Relaxed structures: Fm-3m Rh(111) on F-43m GaAs(111)A

9 cells of Rh(111) on 4 of GaAs(111)A, with [1-10] along [10-1]; the film is strained by −0.7% and −0.7% in the plane and +0.6% along its normal. The learned potential PET-MAD placed the film on the substrate, for up to three pairs of terminations. DFT then relaxed up to 6 Å on each side of the interface, with the rest of the substrate held and the rest of the film rigid, and the same atoms of each slab alone.

The interface (28 As, 28 Ga and 54 Rh atoms), relaxed in r2SCAN+rVV10:
110
Lattice="7.9899 0 0 3.9949 6.9194 0 0 0 48" pbc="T T F"
Ga 7.988 0.003 7.041
As 3.997 2.302 7.906
As 7.989 2.205 8.332
As 5.909 5.815 8.32
As 10.079 5.814 8.327
Ga 3.997 0.145 8.988
Ga 2.13 3.381 8.983
Ga 5.86 3.387 8.988
Ga 4.004 6.919 9.549
As 5.996 3.461 11.517
As 9.984 3.462 11.514
As 7.991 6.913 11.516
As 3.994 6.918 11.852
Ga 1.998 1.153 12.405
Ga 5.992 1.153 12.405
Ga 3.995 4.613 12.405
Ga 7.99 4.613 12.405
As 1.998 1.153 14.851
As 5.992 1.153 14.851
As 3.995 4.613 14.851
As 7.99 4.613 14.851
Ga 3.995 2.307 15.667
Ga 7.99 2.307 15.667
Ga 5.992 5.766 15.667
Ga 9.987 5.766 15.667
As 3.995 2.307 18.113
As 7.99 2.307 18.113
As 5.992 5.766 18.113
As 9.987 5.766 18.113
Ga 0 0 18.929
Ga 3.995 0 18.929
Ga 1.998 3.46 18.929
Ga 5.992 3.46 18.929
As 0 0 21.375
As 3.995 0 21.375
As 1.998 3.46 21.375
As 5.992 3.46 21.375
Ga 1.998 1.153 22.191
Ga 5.992 1.153 22.191
Ga 3.995 4.613 22.191
Ga 7.99 4.613 22.191
As 1.994 1.159 24.618
As 3.979 4.605 24.616
As 7.995 4.607 24.617
As 5.996 1.157 24.712
Ga 5.991 5.764 25.423
Ga 3.957 2.322 25.516
Ga 8.025 2.327 25.537
Ga 9.981 5.73 25.515
Ga 3.586 2.537 27.994
Ga 8.368 2.536 28.013
Ga 9.972 5.31 27.994
As 1.985 0.453 28.065
As 4.598 4.973 28.071
As 7.367 4.968 28.062
As 5.979 1.156 28.293
Rh 5.981 4.202 29.945
Rh 7.308 6.536 29.93
Rh 4.623 6.553 29.947
Rh 1.974 1.957 30.032
Rh 3.288 4.215 30.008
Rh 8.665 4.206 30.031
Rh 4.644 1.915 30.137
Rh 9.964 6.54 30.137
Rh 7.294 1.915 30.158
Rh 1.991 0.392 32.259
Rh 4.639 0.383 32.308
Rh 7.336 0.377 32.306
Rh 3.31 2.709 32.306
Rh 5.982 2.721 32.306
Rh 8.661 2.705 32.317
Rh 4.657 5.006 32.259
Rh 7.318 5.004 32.258
Rh 9.984 4.987 32.307
Rh 0.693 1.175 34.482
Rh 3.35 1.173 34.477
Rh 6.019 1.179 34.484
Rh 2.022 3.485 34.516
Rh 4.686 3.486 34.482
Rh 7.347 3.488 34.482
Rh 3.355 5.791 34.482
Rh 6.017 5.791 34.465
Rh 8.674 5.79 34.477
Rh 2.019 1.945 36.683
Rh 4.682 1.945 36.683
Rh 7.346 1.945 36.683
Rh 3.351 4.251 36.683
Rh 6.014 4.251 36.683
Rh 8.677 4.251 36.683
Rh 4.682 6.558 36.683
Rh 7.346 6.558 36.683
Rh 10.009 6.558 36.683
Rh 2.017 0.411 38.858
Rh 4.681 0.411 38.858
Rh 7.344 0.411 38.858
Rh 3.349 2.717 38.858
Rh 6.012 2.717 38.858
Rh 8.676 2.717 38.858
Rh 4.681 5.024 38.858
Rh 7.344 5.024 38.858
Rh 10.007 5.024 38.858
Rh 0.687 1.179 41.009
Rh 3.351 1.179 41.009
Rh 6.014 1.179 41.009
Rh 2.019 3.485 41.009
Rh 4.682 3.485 41.009
Rh 7.346 3.485 41.009
Rh 3.351 5.792 41.009
Rh 6.014 5.792 41.009
Rh 8.677 5.792 41.009

The slab of F-43m GaAs(111)A alone (28 As and 28 Ga atoms), relaxed in r2SCAN+rVV10:
56
Lattice="7.9899 0 0 3.9949 6.9194 0 0 0 34.56" pbc="T T F"
Ga 7.988 0.003 6.775
As 3.997 2.302 7.64
As 7.989 2.205 8.065
As 5.909 5.815 8.054
As 10.079 5.814 8.06
Ga 3.997 0.145 8.722
Ga 2.13 3.381 8.717
Ga 5.86 3.387 8.722
Ga 4.004 6.919 9.283
As 9.984 3.462 11.247
As 7.991 6.913 11.249
As 5.996 3.461 11.25
As 3.994 6.918 11.586
Ga 1.998 1.153 12.139
Ga 5.992 1.153 12.139
Ga 3.995 4.613 12.139
Ga 7.99 4.613 12.139
As 1.998 1.153 14.585
As 5.992 1.153 14.585
As 3.995 4.613 14.585
As 7.99 4.613 14.585
Ga 3.995 2.307 15.401
Ga 7.99 2.307 15.401
Ga 5.992 5.766 15.401
Ga 9.987 5.766 15.401
As 3.995 2.307 17.847
As 7.99 2.307 17.847
As 5.992 5.766 17.847
As 9.987 5.766 17.847
Ga 0 0 18.663
Ga 3.995 0 18.663
Ga 1.998 3.46 18.663
Ga 5.992 3.46 18.663
As 0 0 21.109
As 3.995 0 21.109
As 1.998 3.46 21.109
As 5.992 3.46 21.109
Ga 1.998 1.153 21.924
Ga 5.992 1.153 21.924
Ga 3.995 4.613 21.924
Ga 7.99 4.613 21.924
As 1.989 1.149 24.366
As 6.003 1.153 24.366
As 3.999 4.623 24.366
As 7.996 4.617 24.381
Ga 3.995 2.307 25.153
Ga 7.991 2.304 25.233
Ga 5.99 5.769 25.234
Ga 10.002 5.775 25.239
As 7.979 2.029 27.718
As 3.986 2.301 27.654
As 5.747 5.892 27.719
As 10.268 5.928 27.726
Ga 6.139 3.542 27.767
Ga 9.83 3.562 27.768
Ga 8 6.731 27.769

The strained slab of Fm-3m Rh(111) alone (54 Rh atoms), relaxed in r2SCAN+rVV10:
54
Lattice="7.9899 0 0 3.9949 6.9194 0 0 0 24" pbc="T T F"
Rh 1.989 1.93 6.553
Rh 4.652 1.93 6.553
Rh 7.316 1.93 6.553
Rh 3.321 4.236 6.553
Rh 5.984 4.236 6.553
Rh 8.647 4.236 6.553
Rh 4.652 6.543 6.553
Rh 7.316 6.543 6.553
Rh 9.979 6.543 6.553
Rh 1.984 0.389 8.71
Rh 4.647 0.389 8.71
Rh 7.311 0.389 8.71
Rh 3.316 2.696 8.71
Rh 5.979 2.696 8.71
Rh 8.642 2.696 8.71
Rh 4.647 5.002 8.71
Rh 7.311 5.002 8.71
Rh 9.974 5.002 8.71
Rh 3.335 1.169 10.896
Rh 5.998 1.169 10.896
Rh 8.661 1.169 10.896
Rh 4.666 3.476 10.896
Rh 7.33 3.476 10.896
Rh 9.993 3.476 10.896
Rh 5.998 5.782 10.896
Rh 8.661 5.782 10.896
Rh 11.324 5.782 10.896
Rh 1.988 1.929 13.104
Rh 4.652 1.929 13.104
Rh 7.315 1.929 13.104
Rh 3.32 4.236 13.104
Rh 5.983 4.236 13.104
Rh 8.647 4.236 13.104
Rh 4.652 6.542 13.104
Rh 7.315 6.542 13.104
Rh 9.978 6.542 13.104
Rh 1.986 0.395 15.278
Rh 4.65 0.395 15.278
Rh 7.313 0.395 15.278
Rh 3.318 2.702 15.278
Rh 5.981 2.702 15.278
Rh 8.645 2.702 15.278
Rh 4.65 5.008 15.278
Rh 7.313 5.008 15.278
Rh 9.976 5.008 15.278
Rh 3.32 1.163 17.43
Rh 5.983 1.163 17.43
Rh 8.646 1.163 17.43
Rh 4.651 3.47 17.43
Rh 7.315 3.47 17.43
Rh 9.978 3.47 17.43
Rh 5.983 5.776 17.43
Rh 8.646 5.776 17.43
Rh 11.31 5.776 17.43

The interface (28 As, 28 Ga and 54 Rh atoms), relaxed in r2SCAN+rVV10:
110
Lattice="7.9899 0 0 3.9949 6.9194 0 0 0 48" pbc="T T F"
As 5.997 5.704 6.848
As 4.051 2.331 6.851
As 7.944 2.33 6.853
Ga 0.418 0.232 7.949
Ga 3.59 0.231 7.946
Ga 2.004 2.982 7.946
Ga 5.997 3.459 7.928
As 5.994 3.458 10.381
As 9.989 3.481 10.356
As 8.008 6.909 10.359
As 11.969 6.908 10.359
Ga 1.998 1.155 11.183
Ga 5.993 1.17 11.18
Ga 4.011 4.605 11.18
Ga 7.975 4.605 11.18
As 1.998 1.153 13.637
As 5.992 1.153 13.637
As 3.995 4.613 13.637
As 7.99 4.613 13.637
Ga 3.995 2.307 14.453
Ga 7.99 2.307 14.453
Ga 5.992 5.766 14.453
Ga 9.987 5.766 14.453
As 3.995 2.307 16.899
As 7.99 2.307 16.899
As 5.992 5.766 16.899
As 9.987 5.766 16.899
Ga 0 0 17.715
Ga 3.995 0 17.715
Ga 1.998 3.46 17.715
Ga 5.992 3.46 17.715
As 0 0 20.161
As 3.995 0 20.161
As 1.998 3.46 20.161
As 5.992 3.46 20.161
Ga 1.998 1.153 20.976
Ga 5.992 1.153 20.976
Ga 3.995 4.613 20.976
Ga 7.99 4.613 20.976
As 1.998 1.153 23.423
As 5.992 1.153 23.423
As 3.995 4.613 23.423
As 7.99 4.613 23.423
Ga 7.998 2.335 24.199
Ga 6.02 5.759 24.195
Ga 3.992 2.305 24.337
Ga 9.959 5.749 24.264
Ga 11.944 6.89 26.543
As 8.031 2.457 26.627
As 6.154 5.699 26.624
As 9.867 5.688 26.76
As 4 2.298 26.855
Ga 5.992 3.438 27.765
Ga 2.065 3.442 27.949
Ga 4.015 0.05 27.954
As 0.738 0.362 28.763
Rh 4.848 1.179 30.238
Rh 3.51 3.498 30.236
Rh 6.194 3.503 30.212
Rh 8.837 3.505 30.225
Rh 7.52 5.79 30.222
Rh 2.246 1.222 30.279
Rh 10.176 5.802 30.294
Rh 7.397 1.26 30.393
Rh 4.854 5.67 30.385
Rh 3.517 0.411 32.442
Rh 2.18 2.727 32.443
Rh 4.856 2.728 32.445
Rh 0.855 0.417 32.5
Rh 6.171 0.395 32.5
Rh 7.526 2.75 32.501
Rh 3.495 5.033 32.496
Rh 6.208 5.03 32.499
Rh 8.84 5.029 32.469
Rh 3.497 1.942 34.644
Rh 6.157 1.941 34.664
Rh 8.834 1.947 34.667
Rh 4.826 4.247 34.663
Rh 10.155 4.249 34.677
Rh 7.496 4.251 34.676
Rh 6.17 6.562 34.667
Rh 8.823 6.555 34.677
Rh 11.489 6.557 34.672
Rh 2.177 1.181 36.871
Rh 4.84 1.181 36.871
Rh 7.503 1.181 36.871
Rh 3.509 3.488 36.871
Rh 6.172 3.488 36.871
Rh 8.835 3.488 36.871
Rh 4.84 5.794 36.871
Rh 7.503 5.794 36.871
Rh 10.167 5.794 36.871
Rh 0.843 0.409 39.045
Rh 3.507 0.409 39.045
Rh 6.17 0.409 39.045
Rh 2.175 2.715 39.045
Rh 4.838 2.715 39.045
Rh 7.502 2.715 39.045
Rh 3.507 5.021 39.045
Rh 6.17 5.021 39.045
Rh 8.833 5.021 39.045
Rh 3.508 1.947 41.197
Rh 6.172 1.947 41.197
Rh 8.835 1.947 41.197
Rh 4.84 4.253 41.197
Rh 7.503 4.253 41.197
Rh 10.166 4.253 41.197
Rh 6.172 6.56 41.197
Rh 8.835 6.56 41.197
Rh 11.498 6.56 41.197
